Relaxed structures: amorphous SiO2/HfO2 with an oxide layer of 75% Ta and 25% Rb

Each slab has the added oxide between SiO2 below and HfO2 above. Learned potentials melted, quenched and relaxed it. DFT then relaxed only its middle, for up to 12 steps.

A slab (Hf24O112Rb2Si24Ta6), relaxed in r2SCAN:
168
Lattice="10.5 0 0 0 10.5 0 0 0 30" pbc="T T F"
O 1.223 1.496 5.511
O 0.797 4.043 5.503
O 8.543 4.627 5.479
O 10.306 6.548 5.502
O 5.775 4.204 5.74
O 3.434 2.932 5.795
O 0.224 9.252 5.839
Si 10.056 5 5.984
Si 1.808 2.898 6.12
Si 1.114 0.074 6.292
Si 7.151 4.893 6.303
O 6.842 6.506 6.336
O 2.092 7.518 6.332
O 2.669 10.062 6.345
Si 0.482 7.724 6.384
O 4.549 8.046 6.641
Si 4.738 3.371 6.698
Si 3.081 8.616 6.979
Si 5.918 7.465 7.273
O 5.706 2.26 7.468
O 10.038 4.964 7.615
O 0.391 0.531 7.66
O 8.363 1.619 7.845
O 1.788 3.089 7.757
O 7.397 4.171 7.75
O 6.677 8.809 7.754
O 4.088 4.281 7.894
O 0.072 7.45 7.959
Si 7.131 2.637 8.235
Si 9.507 0.617 8.467
O 2.691 8.867 8.545
Si 2.647 4.184 8.629
O 1.87 5.605 8.619
Si 0.286 5.98 8.64
O 5.611 6.534 8.565
O 8.942 9.605 8.572
Si 7.537 9.067 9.1
O 7.075 2.446 9.844
O 10.257 3.753 9.934
O 9.455 1.099 10.031
O 7.639 5.188 10.011
O 9.992 6.191 10.043
Si 6.492 6.352 9.989
O 7.341 7.754 10.044
O 2.526 3.573 10.122
Si 2.498 9.065 10.122
O 7.138 10.323 10.153
O 1.518 10.365 10.344
Si 9.145 4.872 10.503
Si 7.903 1.218 10.585
O 1.851 7.67 10.667
Si 1.085 3.635 10.896
O 3.895 9.461 10.899
O 5.595 5.986 11.322
O 1.169 5.074 11.704
Si 1.274 0.624 11.771
O 0.969 2.248 11.751
Si 1.473 6.704 11.937
O 9.063 4.357 12.015
O 8.066 1.711 12.116
Si 4.072 10.249 12.338
O 5.115 1.027 12.406
O 2.66 0.504 12.585
O 0.216 10.218 12.598
O 0.255 7.488 12.724
O 4.747 3.793 12.803
Si 5.523 5.288 12.839
O 2.781 6.629 12.843
Ta 8.09 3.282 13.273
O 7.01 4.881 13.372
O 4.477 9.128 13.444
Si 5.066 2.296 13.468
Si 0.469 8.899 13.559
O 4.955 6.306 13.969
O 6.552 2.398 14.115
Rb 2.078 3.954 14.093
O 1.977 8.815 14.154
Ta 3.528 7.656 14.383
O 9.426 3.252 14.532
O 3.915 1.908 14.552
O 10.007 9.143 14.818
Rb 7.188 10.004 14.902
O 2.114 6.392 15.419
O 9.465 6.395 15.986
O 4.11 8.093 16.121
O 1.835 0.762 16.172
O 9.428 1.251 16.268
Ta 3.605 1.427 16.416
O 0.799 4.143 16.534
Hf 0.07 10.126 16.518
O 4.82 0.093 16.619
Ta 9.669 3.087 16.551
Ta 0.71 6.394 16.611
O 4.811 3.005 16.659
O 8.147 4.065 16.806
Hf 7.662 6.096 16.983
O 6.584 7.755 17.143
O 1.003 8.203 17.24
O 8.864 9.209 17.311
Hf 4.921 8.849 17.797
O 2.992 2.295 18.229
O 6.293 5.14 18.28
O 10.225 2.738 18.426
Hf 4.838 3.735 18.421
O 0.622 5.702 18.423
O 0.307 0.029 18.548
O 3.201 4.876 18.58
O 3.215 10.128 18.61
O 6.633 10.084 18.587
O 8.483 6.608 18.672
Hf 1.49 3.672 18.811
Ta 8.139 8.734 18.936
O 3.697 7.676 18.967
Hf 1.595 8.929 19.163
O 5.17 2.225 19.705
O 9.955 8.241 19.675
O 6.622 7.821 19.883
Hf 6.721 0.893 20.148
Hf 3.297 0.991 20.087
Hf 10.175 1.228 20.059
O 8.35 2.033 20.073
Hf 6.846 5.929 20.131
Hf 3.183 6.182 20.163
Hf 10.274 6.337 20.175
O 1.486 2.255 20.27
O 1.594 7.4 20.472
O 8.439 10.043 20.476
O 1.467 4.888 20.587
O 4.99 5.119 20.592
O 8.617 5.147 20.694
O 1.618 10.235 20.693
O 4.934 10.365 20.711
O 3.265 0.903 22.278
O 6.77 0.904 22.278
O 10.258 0.907 22.283
O 3.274 6.158 22.284
O 6.769 6.156 22.287
O 10.268 6.159 22.292
O 3.269 3.63 22.469
O 6.768 3.629 22.478
O 10.265 3.633 22.481
O 3.264 8.878 22.477
O 6.768 8.876 22.48
O 10.264 8.878 22.484
Hf 1.519 4.749 22.768
Hf 5.019 4.747 22.766
Hf 8.516 4.748 22.774
Hf 1.514 9.995 22.767
Hf 5.017 9.992 22.761
Hf 8.514 9.996 22.768
Hf 3.267 2.16 23.86
Hf 6.765 2.156 23.864
Hf 10.264 2.16 23.868
Hf 3.267 7.409 23.871
Hf 6.766 7.408 23.874
Hf 10.266 7.412 23.878
O 1.514 0.868 24.235
O 5.017 0.864 24.23
O 8.512 0.865 24.241
O 1.525 6.117 24.242
O 5.017 6.114 24.244
O 8.515 6.116 24.249
O 1.52 3.309 24.29
O 5.013 3.306 24.291
O 8.514 3.307 24.298
O 1.516 8.56 24.298
O 5.016 8.558 24.294
O 8.514 8.559 24.302

A slab (Hf24O112Rb2Si24Ta6), relaxed in r2SCAN:
168
Lattice="10.5 0 0 0 10.5 0 0 0 30" pbc="T T F"
O 4.267 8.167 5.429
O 5.078 5.465 5.482
O 4.216 2.88 5.557
O 3.462 0.288 5.672
O 9.48 2.924 5.869
O 6.843 3.628 5.921
O 1.594 2.156 5.951
Si 5.203 6.975 6.108
O 1.657 8.867 6.068
Si 3.172 1.799 6.228
Si 5.261 3.991 6.182
O 6.788 7.422 6.21
Si 3.259 9.254 6.179
O 10.28 0.239 6.304
O 8.656 5.58 6.391
O 9.494 8.159 6.44
Si 0.085 1.847 6.5
Si 8.335 3.964 6.496
Si 0.212 9.227 6.791
Si 8.275 7.118 6.872
O 4.516 6.729 7.548
O 3.715 9.208 7.749
O 3.427 1.845 7.839
O 4.916 3.97 7.794
O 0.013 2.103 8.102
O 8.313 3.641 8.076
O 0.502 9.185 8.41
O 8.092 7.309 8.492
Si 3.869 7.798 8.547
Si 4.4 2.756 8.768
Si 9.313 2.744 8.97
O 2.362 7.375 8.975
O 5.733 1.923 9.163
O 0.034 6.626 9.423
Si 0.963 7.949 9.434
O 8.307 1.734 9.81
O 4.591 8.252 9.886
O 10.051 3.76 9.968
O 3.697 3.301 10.093
Si 8.178 7.118 10.063
Si 6.776 1.578 10.357
O 1.669 4.941 10.376
Si 0.017 5.263 10.455
O 6.664 6.974 10.536
O 8.783 5.758 10.669
O 8.787 8.39 10.93
O 6.555 0.071 10.967
O 1.163 8.359 11
Si 2.517 3.8 11.072
Si 5.293 7.496 11.093
O 1.679 2.472 11.546
O 4.501 6.161 11.502
O 6.359 2.425 11.685
O 10.497 5.452 12.149
O 8.069 4.142 12.193
O 5.441 8.59 12.284
Si 6.306 9.951 12.437
O 0.712 10.349 12.418
O 3.15 4.252 12.513
Si 1.002 8.733 12.543
Si 8.906 5.471 12.565
Si 8.652 8.297 12.553
Si 4.36 5.252 12.826
Si 6.863 3.372 12.88
O 8.039 6.851 12.928
Ta 1.306 1.442 13.054
O 7.74 9.517 13.112
O 3.084 0.721 13.34
O 5.677 4.424 13.262
O 10.102 8.302 13.292
O 10.078 2.221 13.405
O 5.619 0.423 13.565
O 2.128 8.285 13.575
O 4.15 6.401 13.951
O 9.055 5.08 14.249
O 7.483 2.785 14.271
Si 4.203 0.209 14.371
Ta 9.419 3.34 14.77
O 4.355 9.16 14.847
O 1.266 1.372 15.07
Ta 3.316 7.596 15.085
O 0.702 3.96 15.299
O 3.553 4.351 15.375
Rb 6.641 5.672 15.698
Rb 7.303 0.455 15.846
O 3.893 0.922 15.813
O 1.687 6.652 15.806
Ta 0.246 7.988 16.342
O 1.924 9.387 16.281
Ta 2.133 4.524 16.356
O 9.102 2.767 16.528
O 9.629 9.48 16.509
Ta 2.052 0.793 16.611
O 9.53 6.629 16.599
O 4.233 6.917 16.572
O 2.517 2.799 17.294
O 0.555 0.917 18.011
O 2.674 5.207 18.202
O 0.474 7.984 18.218
O 0.212 4.559 18.272
O 3.073 0.745 18.443
O 5.562 1.004 18.373
O 5.249 4.474 18.35
O 8.155 4.599 18.436
O 5.652 8.201 18.399
O 8.405 1.015 18.477
Hf 9.453 2.9 18.533
Hf 4.331 2.668 18.618
Hf 4.316 6.456 18.595
O 8.425 8.081 18.573
O 3.119 8.173 18.623
Hf 9.553 9.83 18.613
Hf 9.474 6.236 18.672
Hf 4.452 9.751 18.945
Hf 1.642 1.039 19.916
Hf 6.78 4.542 19.938
Hf 1.604 4.607 19.86
Hf 6.973 1.072 19.962
O 0.503 2.733 19.971
Hf 1.705 8.028 19.989
Hf 6.979 8.059 19.967
O 0.528 9.803 20.045
O 0.478 6.321 20.116
O 5.776 6.325 20.068
O 5.741 2.762 20.16
O 3.051 2.855 20.206
O 8.274 2.83 20.329
O 3.044 6.295 20.404
O 8.269 6.279 20.397
O 5.818 9.837 20.366
O 8.327 9.843 20.388
O 3.055 9.842 20.486
O 1.896 1.07 22.056
O 7.145 1.067 22.057
O 1.896 4.568 22.058
O 7.143 4.569 22.058
O 1.895 8.069 22.055
O 7.146 8.065 22.055
O 4.423 1.069 22.257
O 9.675 1.066 22.256
O 4.423 4.572 22.256
O 9.673 4.564 22.257
O 4.424 8.07 22.254
O 9.674 8.067 22.254
Hf 3.313 2.82 22.541
Hf 8.562 2.815 22.542
Hf 3.312 6.321 22.541
Hf 8.563 6.316 22.541
Hf 3.313 9.818 22.541
Hf 8.564 9.817 22.541
Hf 0.651 1.065 23.644
Hf 5.898 1.068 23.643
Hf 0.649 4.564 23.644
Hf 5.898 4.569 23.645
Hf 0.648 8.065 23.642
Hf 5.901 8.067 23.643
O 1.947 2.817 24.014
O 7.193 2.817 24.013
O 1.947 6.319 24.015
O 7.197 6.32 24.015
O 1.947 9.817 24.014
O 7.196 9.82 24.013
O 4.753 2.821 24.069
O 10.005 2.814 24.069
O 4.756 6.322 24.068
O 10.006 6.315 24.066
O 4.755 9.818 24.068
O 10.005 9.815 24.068

A slab (Hf24O112Rb2Si24Ta6), relaxed in r2SCAN:
168
Lattice="10.5 0 0 0 10.5 0 0 0 29" pbc="T T F"
O 6.141 0.869 5.079
O 4.824 8.987 5.199
O 6.362 3.542 5.305
O 5.346 5.989 5.257
O 8.602 1.873 5.365
O 3.577 0.885 5.699
Si 7.016 2.098 5.705
Si 4.957 0.007 5.807
O 0.947 1.643 5.839
O 10.083 3.88 5.828
O 1.465 5.712 5.933
O 9.335 6.486 5.889
Si 5.143 7.518 5.867
Si 9.977 2.309 6.174
Si 5.979 4.816 6.235
O 6.708 7.78 6.347
Si 10.425 5.354 6.385
Si 2.174 0.802 6.519
O 1.809 9.721 6.491
O 3.753 7.246 6.73
Si 7.979 6.825 6.765
O 7.331 5.355 6.954
Si 2.366 6.455 7.084
O 6.782 2.084 7.318
O 5.356 10.391 7.404
O 5.014 4.557 7.515
O 1.222 7.476 7.629
O 9.706 1.882 7.721
Si 1.21 9.049 7.839
O 10.347 5.186 8
O 2.41 1.189 8.116
O 8.545 7.534 8.085
O 10.334 9.829 8.114
Si 6.513 0.741 8.175
O 2.702 5.34 8.211
O 7.905 10.429 8.194
Si 9.359 0.531 8.555
Si 4.13 4.897 8.832
O 2.063 9.434 9.203
O 4.901 6.148 9.533
Si 2.39 0.491 9.576
O 6.098 1.256 9.606
Si 10.131 4.997 9.601
Si 8.529 7.433 9.719
O 3.954 3.682 9.909
O 10.058 3.439 10.043
O 8.746 5.816 9.976
O 9.34 0.936 10.1
O 3.743 0.481 10.444
O 1.35 1.377 10.448
O 9.728 8.303 10.399
O 7.197 7.972 10.481
O 0.696 5.629 10.623
Si 10.385 1.997 10.753
Si 5.237 0.863 10.893
Si 4.605 6.28 11.125
O 3.039 6.141 11.282
Si 4.349 3.564 11.515
O 5.966 10.126 11.594
O 4.96 7.715 11.701
O 5.261 2.232 11.763
O 5.274 4.914 11.758
Si 6.346 8.559 11.753
Si 1.556 6.205 11.859
O 1.22 7.806 12.047
Si 10.218 8.462 11.961
Rb 7.887 4.088 12.094
O 10.029 2.1 12.304
O 3.122 3.496 12.528
O 10.126 9.917 12.616
O 9.327 7.373 12.788
O 6.884 8.329 13.218
O 1.533 5.43 13.276
Ta 9.383 0.947 13.794
O 4.195 5.539 14.205
Rb 2.959 8.403 14.214
O 7.903 10.459 14.235
Ta 2.793 4.262 14.324
O 8.842 5.397 14.349
Si 9.335 6.925 14.334
O 8.53 2.561 14.399
O 3.965 2.699 14.904
O 5.138 10.328 14.862
O 0.287 7.156 15.071
Ta 6.783 9.02 15.093
O 0.057 0.767 15.219
O 1.211 3.372 15.161
O 8.47 7.865 15.397
O 5.571 7.621 15.518
Hf 8.395 4.057 15.748
Ta 4.426 1.194 15.928
O 6.58 4.644 16.096
Hf 4.993 5.799 16.057
O 3.078 4.957 16.274
O 2.502 0.998 16.419
Ta 0.674 2.147 16.495
O 7.003 9.698 16.824
Hf 10.257 7.423 16.95
O 5.854 1.753 16.983
O 9.393 2.672 17.018
O 9.354 5.425 17.053
O 4.304 10.333 17.641
O 1.025 8.836 17.712
O 1.572 3.384 17.836
O 4.332 6.631 17.869
O 1.095 6.338 18.136
O 0.755 1.132 18.194
Hf 6.2 0.207 18.325
Hf 2.762 5.036 18.337
Hf 2.369 10.358 18.273
O 8.717 7.54 18.386
O 4.614 4.048 18.474
O 8.205 0.212 18.971
Hf 8.988 5.355 18.989
O 7.48 3.999 19.212
Hf 8.505 2.179 19.543
O 10.019 3.698 19.522
O 3.003 8.851 19.532
Hf 4.711 7.575 19.584
O 6.198 8.995 19.552
Ta 1.254 2.534 19.662
Hf 1.253 7.736 19.684
Hf 8.454 8.871 19.834
O 2.618 1.116 19.935
O 6.412 1.767 19.939
O 2.516 3.872 20.035
Hf 5.601 3.875 20.013
O 2.982 6.403 20.131
O 10.321 9.102 20.104
O 6.121 6.04 20.154
O 10.129 1.371 20.312
O 10.089 6.393 20.259
O 1.242 2.445 21.792
O 4.736 2.448 21.79
O 8.244 2.445 21.789
O 1.241 7.694 21.787
O 4.736 7.697 21.787
O 8.244 7.695 21.784
O 1.246 5.167 21.983
O 4.744 5.171 21.982
O 8.246 5.169 21.977
O 1.245 10.418 21.982
O 4.744 10.422 21.981
O 8.245 10.42 21.983
Hf 2.994 1.039 22.274
Hf 6.495 1.037 22.273
Hf 9.996 1.036 22.274
Hf 2.994 6.288 22.273
Hf 6.496 6.287 22.268
Hf 9.996 6.286 22.27
Hf 1.245 3.701 23.376
Hf 4.744 3.704 23.373
Hf 8.246 3.703 23.369
Hf 8.245 8.949 23.37
Hf 1.244 8.95 23.372
Hf 4.743 8.954 23.371
O 2.993 2.412 23.746
O 6.493 2.412 23.741
O 9.995 2.409 23.745
O 2.992 7.661 23.742
O 6.494 7.661 23.736
O 9.994 7.658 23.739
O 2.997 4.854 23.803
O 6.497 4.853 23.797
O 9.993 4.852 23.799
O 2.995 10.103 23.801
O 6.494 10.101 23.8
O 9.995 10.1 23.801

A slab (Hf24O112Rb2Si24Ta6), relaxed in r2SCAN:
168
Lattice="10.5 0 0 0 10.5 0 0 0 30" pbc="T T F"
O 1.266 4.502 5.41
O 0.423 7.21 5.519
O 9.204 5.132 5.588
O 2.024 1.841 5.736
O 6.231 4.824 5.775
O 7.524 7.031 5.844
O 1.295 9.807 5.804
O 6.347 9.361 5.925
Si 0.225 5.643 5.975
O 9.134 9.117 5.959
O 3.734 3.728 6.12
Si 2.143 3.384 6.239
Si 7.704 5.474 6.182
Si 0.193 8.676 6.244
O 3.873 10.435 6.328
Si 7.675 8.526 6.406
Si 2.305 0.413 6.469
Si 4.957 4.532 6.804
Si 5.14 9.681 7.001
O 4.251 5.845 7.442
O 0.579 5.734 7.569
O 7.866 5.01 7.73
O 4.654 8.32 7.74
O 1.551 3.405 7.781
O 0.396 8.59 7.835
O 5.615 3.677 8.021
O 7.579 8.41 8.031
O 2.048 0.667 8.053
O 5.914 10.472 8.202
O 7.849 2.363 8.47
Si 7.139 3.821 8.55
Si 4.088 7.032 8.53
Si 1.022 4.642 8.693
O 2.556 7.418 8.88
Si 7.001 9.549 9.025
Si 1.189 8.236 9.184
O 8.296 10.432 9.359
Si 1.321 0.711 9.479
O 10.354 1.449 9.487
Si 8.703 1.464 9.576
O 10.221 4.696 9.717
O 2.242 4.831 9.805
O 4.894 6.639 9.861
O 1.296 9.655 9.988
O 0.233 7.289 10.063
O 6.964 4.132 10.156
O 6.401 8.88 10.346
O 2.369 1.571 10.374
O 5.182 2.08 10.672
O 4.138 10.187 10.661
Si 10.213 5.96 10.795
Si 3.837 1.233 11.007
O 8.152 1.903 11.032
Si 2.275 4.963 11.442
Si 5.336 9.429 11.435
O 8.815 6.284 11.497
Si 4.853 6.667 11.475
Ta 6.657 2.979 11.672
O 0.851 5.59 11.913
O 3.501 5.907 11.925
O 6.229 6.16 12.107
O 4.643 8.139 12.118
O 2.467 3.635 12.32
O 6.078 10.368 12.469
O 3.587 1.381 12.621
Si 7.731 5.805 12.601
O 7.808 4.211 12.723
O 5.098 3.564 12.777
Si 3.681 2.915 13.159
O 8.972 9.899 13.179
O 7.174 1.965 13.463
Rb 0.779 1.002 13.729
Ta 7.467 10.492 13.842
O 8.01 6.52 14.042
O 3.242 2.862 14.691
Rb 2.824 7.008 14.81
O 6.549 9.02 14.778
O 6.37 4.051 15.139
Ta 7.734 2.79 15.218
O 8.062 0.885 15.45
O 9.354 3.732 15.463
Ta 7.096 7.409 15.474
O 2.253 9.814 15.538
O 5.631 6.499 16.038
Si 2.904 3.28 16.23
O 1.303 3.559 16.249
O 3.733 4.598 16.61
Si 10.379 4.241 16.66
O 0.041 5.83 16.794
O 7.076 2.63 17.044
Hf 5.752 4.499 16.99
O 0.088 8.602 16.979
O 0.338 1 17.064
O 7.858 7.853 17.079
Ta 1.392 9.94 17.078
O 3.431 2.042 17.158
O 7.346 5.184 17.953
O 9.821 3.632 18.085
Hf 0.294 7.144 18.334
O 2.217 8.521 18.426
O 5.248 3.201 18.706
O 5.122 5.824 18.744
O 2.073 0.529 18.797
Hf 7.037 7.026 18.775
O 5.312 8.316 18.776
O 5.326 0.7 18.851
O 8.831 0.938 18.924
Hf 0.223 1.924 18.915
Hf 7.016 1.889 18.947
O 1.954 5.971 18.85
O 1.969 3.036 18.966
Ta 3.647 1.999 19.13
O 9.065 6.571 19.138
Hf 3.638 7.186 19.212
O 0.071 8.792 19.883
O 7.393 8.728 20.064
O 7.327 3.412 20.204
Hf 8.985 4.787 20.17
Hf 5.448 4.55 20.318
Hf 1.8 4.558 20.345
Hf 1.895 9.728 20.326
Hf 5.465 9.733 20.254
Hf 8.938 9.961 20.328
O 10.492 3.415 20.459
O 3.72 3.348 20.577
O 3.617 8.632 20.644
O 0.255 0.693 20.729
O 3.628 0.7 20.714
O 7.058 5.934 20.702
O 7.075 0.652 20.767
O 0.234 5.879 20.806
O 3.678 5.894 20.804
O 1.914 4.775 22.404
O 5.417 4.767 22.408
O 8.914 4.77 22.405
O 1.909 10.021 22.404
O 5.415 10.018 22.41
O 8.905 10.02 22.408
O 1.914 2.045 22.606
O 5.414 2.042 22.613
O 8.912 2.046 22.608
O 1.912 7.297 22.59
O 5.411 7.291 22.598
O 8.909 7.295 22.594
Hf 0.161 0.931 22.894
Hf 3.662 0.931 22.9
Hf 7.163 0.928 22.901
Hf 0.16 6.18 22.883
Hf 3.66 6.178 22.888
Hf 7.161 6.176 22.888
Hf 1.914 3.517 23.99
Hf 5.416 3.513 23.995
Hf 8.916 3.516 23.992
Hf 1.91 8.761 23.984
Hf 5.412 8.759 23.988
Hf 8.91 8.759 23.987
O 0.165 2.365 24.421
O 3.663 2.365 24.427
O 7.165 2.363 24.429
O 0.163 4.806 24.356
O 3.661 4.804 24.36
O 7.166 4.803 24.363
O 0.162 7.61 24.41
O 3.658 7.609 24.414
O 7.161 7.607 24.415
O 3.657 10.049 24.362
O 7.159 10.047 24.368
O 0.157 10.05 24.359

A slab (Hf24O112Rb2Si24Ta6), relaxed in r2SCAN:
168
Lattice="10.5 0 0 0 10.5 0 0 0 30" pbc="T T F"
O 4.432 2.27 5.323
O 1.666 3.479 5.439
O 6.175 0.134 5.608
O 7.003 2.709 5.74
O 9.395 3.806 5.667
Si 5.783 1.675 6.05
O 8.606 9.774 5.991
Si 3.135 2.977 6.056
O 7.207 5.324 6.282
O 6.801 7.912 6.264
O 0.163 8.031 6.314
Si 0.353 3.848 6.391
Si 7.929 3.869 6.393
Si 7.053 9.508 6.434
O 0.58 0.2 6.548
O 3.737 4.37 6.621
Si 10.016 9.482 6.731
O 2.503 6.864 6.767
O 0.433 5.36 7.008
O 2.725 1.775 7.061
Si 6.63 6.561 7.169
Si 0.928 6.899 7.22
Si 3.577 5.791 7.366
O 0.365 2.667 7.538
O 5.041 6.431 7.458
Si 1.262 1.297 7.551
O 5.627 1.62 7.684
O 8.175 3.65 7.98
O 6.676 9.743 8.007
O 9.646 9.429 8.299
O 7.392 6.573 8.614
Si 6.426 0.661 8.742
O 2.892 5.455 8.798
O 0.65 7.372 8.776
O 1.536 0.612 8.979
O 7.923 1.244 9.004
Si 8.197 2.802 9.344
Si 10.158 8.463 9.479
O 5.711 0.385 10.152
O 9.521 3.066 10.248
O 4.806 4.533 10.157
Si 7.82 6.642 10.184
O 6.934 3.213 10.258
Si 3.396 5.279 10.279
O 8.928 7.828 10.292
Si 1.395 0.145 10.518
O 0.401 9.363 10.597
O 8.6 5.352 10.787
O 2.361 4.309 11.017
O 2.831 10.122 11.033
O 3.479 6.684 11.077
Si 5.705 3.681 11.171
O 6.56 6.889 11.154
Si 9.322 4.098 11.513
O 0.882 1.246 11.611
Si 5.665 0.853 11.7
O 4.97 2.331 11.713
O 0.152 4.64 12.27
O 7.104 0.994 12.434
O 6.11 4.604 12.417
Si 1.742 4.441 12.496
Si 3.289 9.886 12.574
O 4.852 10.27 12.591
O 8.52 3.286 12.662
Si 6.404 6.223 12.682
Si 3.464 6.88 12.695
O 2.936 8.377 13.045
Si 1.398 1.582 13.136
O 2.112 3.031 13.185
O 2.389 5.752 13.236
O 4.949 6.733 13.276
Rb 9.816 8.171 13.411
O 2.456 0.409 13.522
O 7.635 6.52 13.588
Ta 7.645 2.118 13.908
O 0.204 1.604 14.224
O 5.922 2.522 14.555
O 8.182 0.661 14.98
O 8.575 3.28 15.31
O 1.07 3.901 15.493
O 4.627 10.416 15.831
Ta 10.2 2.603 15.86
Ta 5.12 1.67 16.122
Rb 8.06 6.158 16.156
O 9.573 8.9 16.21
O 6.877 9.043 16.544
Ta 8.48 10.16 16.703
O 10.017 1.062 17.03
O 3.699 2.22 17.081
O 6.608 1.453 17.189
Ta 1.358 4.789 17.205
O 0.238 6.222 17.19
O 3.103 5.404 17.285
O 3.914 7.916 17.309
Ta 5.156 9.223 17.336
O 10.392 3.441 17.615
O 8.295 10.464 18.687
O 4.853 0.076 18.75
O 1.857 2.911 18.885
Hf 3.32 6.662 18.95
O 5.914 8.368 18.89
O 1.741 0.364 19.046
O 1.618 7.935 18.982
O 8.697 7.95 19.043
Hf 0.089 1.734 19.101
O 5.216 2.746 19.122
O 8.587 5.456 19.098
O 5.294 5.764 19.135
O 8.658 2.534 19.166
O 1.537 5.441 19.171
Hf 6.931 1.646 19.334
Hf 3.433 1.681 19.276
Hf 10.395 6.836 19.345
Hf 7.053 6.817 19.607
O 3.597 8.272 20.398
Hf 1.757 9.392 20.431
Hf 8.712 9.435 20.511
Hf 8.719 4.1 20.58
Hf 5.193 4.234 20.561
Hf 5.223 9.415 20.6
O 0.034 3.061 20.695
Hf 1.762 4.135 20.662
O 10.272 0.397 20.776
O 6.931 3.081 20.844
O 10.461 8.359 20.784
O 6.881 0.339 20.903
O 3.456 3.009 20.854
O 3.411 5.572 20.918
O 3.527 0.31 20.975
O 10.377 5.612 21.033
O 6.944 5.522 21.113
O 7 8.255 21.053
O 1.686 4.447 22.671
O 5.185 4.45 22.669
O 8.694 4.448 22.67
O 1.687 9.697 22.67
O 5.188 9.701 22.67
O 8.695 9.697 22.67
O 1.686 1.725 22.866
O 5.183 1.728 22.863
O 8.684 1.725 22.868
O 1.683 6.975 22.869
O 5.183 6.977 22.866
O 8.68 6.974 22.868
Hf 3.434 0.614 23.153
Hf 6.933 0.615 23.154
Hf 10.435 0.612 23.153
Hf 3.432 5.864 23.155
Hf 6.931 5.864 23.156
Hf 10.432 5.862 23.156
Hf 1.686 3.199 24.255
Hf 5.184 3.2 24.253
Hf 8.687 3.199 24.255
Hf 1.684 8.45 24.255
Hf 5.184 8.45 24.255
Hf 8.684 8.448 24.255
O 3.434 4.495 24.628
O 6.935 4.493 24.625
O 10.436 4.493 24.63
O 3.433 9.744 24.626
O 6.936 9.744 24.624
O 10.436 9.742 24.628
O 3.436 2.053 24.68
O 6.932 2.054 24.679
O 10.435 2.053 24.677
O 3.434 7.304 24.68
O 6.93 7.303 24.683
O 10.431 7.302 24.68
